Relaxed structures: Fm-3m Ag(111) on P6/mmm TaB2(10-11)

9 cells of Ag(111) on 5 of TaB2(10-11), with [1-10] along [10-1-2]; the film is strained by +2.7% and −1.8% in the plane and −0.1% along its normal. The learned potential PET-MAD placed the film on the substrate, for up to three pairs of terminations. DFT then relaxed up to 6 Å on each side of the interface, with the rest of the substrate held and the rest of the film rigid, and the same atoms of each slab alone.

The interface (Ag45B60Ta30), relaxed in r2SCAN+rVV10:
135
Lattice="0 8.5047 0 -7.7049 -4.2523 0 0 0 35.84" pbc="T T F"
B -7.703 -2.414 6.645
B -4.621 -2.414 6.645
B -6.162 1.838 6.645
B -3.08 1.838 6.645
B -1.539 6.091 6.645
B -6.163 -1.761 6.921
B -7.704 2.491 6.921
B -4.622 2.491 6.921
B -1.54 2.491 6.921
B -3.081 6.744 6.921
Ta -7.704 0.058 7.051
Ta -4.622 0.058 7.051
Ta -1.54 0.058 7.051
Ta -6.163 4.311 7.051
Ta -3.081 4.311 7.051
B -6.163 -0.666 8.687
B -3.081 -0.666 8.687
B -7.704 3.587 8.687
B -4.622 3.587 8.687
B -1.54 3.587 8.687
Ta -7.703 -2.481 9.042
Ta -4.622 -2.481 9.042
Ta -6.162 1.771 9.042
Ta -3.08 1.771 9.042
Ta -1.54 6.023 9.042
B -4.623 -0.075 9.366
B -1.541 -0.075 9.366
B -6.164 4.177 9.366
B -3.082 4.177 9.366
B 0 4.177 9.366
B -6.164 -3.18 10.757
B -4.623 1.073 10.757
B -1.541 1.073 10.757
B -3.082 5.325 10.757
B 0 5.325 10.757
Ta -6.163 -0.771 11.099
Ta -3.082 -0.771 11.099
Ta -4.623 3.481 11.099
Ta -1.541 3.482 11.099
Ta 0 7.734 11.099
B -6.164 1.632 11.448
B -3.082 1.632 11.448
B 0 1.632 11.448
B -4.623 5.884 11.448
B -1.541 5.884 11.448
B -4.623 -1.504 12.833
B -6.164 2.749 12.833
B -3.082 2.749 12.833
B 0 2.749 12.833
B -1.541 7.001 12.833
Ta -6.165 -3.349 13.172
Ta -4.624 0.902 13.167
Ta -1.542 0.902 13.169
Ta -3.083 5.16 13.171
Ta 0 5.157 13.17
B -6.166 -0.94 13.533
B -3.087 -0.94 13.536
B -4.626 3.313 13.534
B -1.546 3.313 13.534
B -0.005 7.566 13.533
B -6.172 0.214 14.92
B -3.087 0.213 14.916
B -0.004 0.214 14.92
B -4.626 4.467 14.921
B -1.548 4.469 14.92
Ta -4.63 -1.635 15.245
Ta -6.165 2.619 15.23
Ta -3.086 2.616 15.236
Ta -0.009 2.619 15.229
Ta -1.544 6.871 15.238
B -4.629 0.785 15.609
B -1.547 0.785 15.609
B -6.164 5.042 15.609
B -3.088 5.044 15.614
B -0.011 5.044 15.608
B -4.629 1.9 17.138
B -1.549 1.898 17.138
Ta -7.696 -4.157 17.25
B -6.166 -2.347 17.156
Ta -6.189 0.094 17.247
Ta -3.089 0.074 17.243
B -3.089 6.169 17.161
B -0.012 6.158 17.156
Ta -4.619 4.323 17.253
Ta -1.559 4.323 17.252
B -0.009 2.493 17.645
B -4.643 -1.752 17.711
B -6.173 2.494 17.652
B -3.09 2.458 17.703
B -1.539 6.758 17.698
Ag -3.057 6.246 19.739
Ag -3.065 3.485 19.8
Ag -5.47 -0.814 19.898
Ag -5.659 2.032 19.851
Ag -0.466 2.03 19.86
Ag -5.73 4.82 19.889
Ag -0.386 4.81 19.87
Ag -0.64 7.691 19.912
Ag -3.062 0.692 20.02
Ag -7.324 -3.654 22.215
Ag -4.709 -2.269 22.201
Ag -7.258 -0.839 22.209
Ag -2.203 -0.837 22.244
Ag -4.756 0.619 22.247
Ag -7.303 2.023 22.22
Ag -2.134 2.058 22.242
Ag -4.709 3.421 22.195
Ag -2.138 4.867 22.151
Ag -6.392 -2.258 24.539
Ag -3.823 -0.841 24.539
Ag -6.392 0.577 24.539
Ag -1.255 0.577 24.539
Ag -3.823 1.994 24.539
Ag -6.392 3.411 24.539
Ag -1.255 3.411 24.539
Ag -3.823 4.829 24.539
Ag -1.255 6.246 24.539
Ag -5.486 -0.843 26.871
Ag -2.918 0.575 26.871
Ag -5.486 1.992 26.871
Ag -0.349 1.992 26.871
Ag -2.918 3.41 26.871
Ag -5.486 4.827 26.871
Ag -0.349 4.827 26.871
Ag -2.918 6.245 26.871
Ag -0.349 7.662 26.871
Ag -7.153 -3.675 29.222
Ag -4.585 -2.258 29.222
Ag -7.153 -0.84 29.222
Ag -2.017 -0.84 29.222
Ag -4.585 0.577 29.222
Ag -7.153 1.994 29.222
Ag -2.017 1.994 29.222
Ag -4.585 3.412 29.222
Ag -2.017 4.829 29.222

The strained slab of Fm-3m Ag(111) alone (Ag45), relaxed in r2SCAN+rVV10:
45
Lattice="0 8.5047 0 -7.7049 -4.2523 0 0 0 22.4" pbc="T T F"
Ag -5.631 -0.798 6.516
Ag -3.064 0.621 6.515
Ag -5.632 2.037 6.518
Ag -0.494 2.036 6.518
Ag -3.062 3.455 6.519
Ag -5.631 4.871 6.518
Ag -0.494 4.871 6.518
Ag -3.063 6.29 6.518
Ag -0.496 7.706 6.518
Ag -7.295 -3.633 8.869
Ag -4.727 -2.216 8.869
Ag -7.295 -0.798 8.868
Ag -2.16 -0.795 8.869
Ag -4.728 0.619 8.868
Ag -7.295 2.038 8.868
Ag -2.158 2.038 8.868
Ag -4.726 3.454 8.868
Ag -2.157 4.872 8.869
Ag -6.384 -2.215 11.202
Ag -3.816 -0.797 11.202
Ag -6.384 0.62 11.202
Ag -1.248 0.62 11.202
Ag -3.816 2.038 11.202
Ag -6.384 3.455 11.202
Ag -1.248 3.455 11.202
Ag -3.816 4.872 11.202
Ag -1.248 6.29 11.202
Ag -5.478 -0.799 13.534
Ag -2.91 0.618 13.534
Ag -5.478 2.036 13.534
Ag -0.342 2.036 13.534
Ag -2.91 3.453 13.534
Ag -5.478 4.871 13.534
Ag -0.342 4.871 13.534
Ag -2.91 6.288 13.534
Ag -0.342 7.706 13.534
Ag -7.146 -3.632 15.885
Ag -4.577 -2.214 15.885
Ag -7.146 -0.797 15.885
Ag -2.009 -0.797 15.885
Ag -4.577 0.621 15.885
Ag -7.146 2.038 15.885
Ag -2.009 2.038 15.885
Ag -4.577 3.455 15.885
Ag -2.009 4.873 15.885
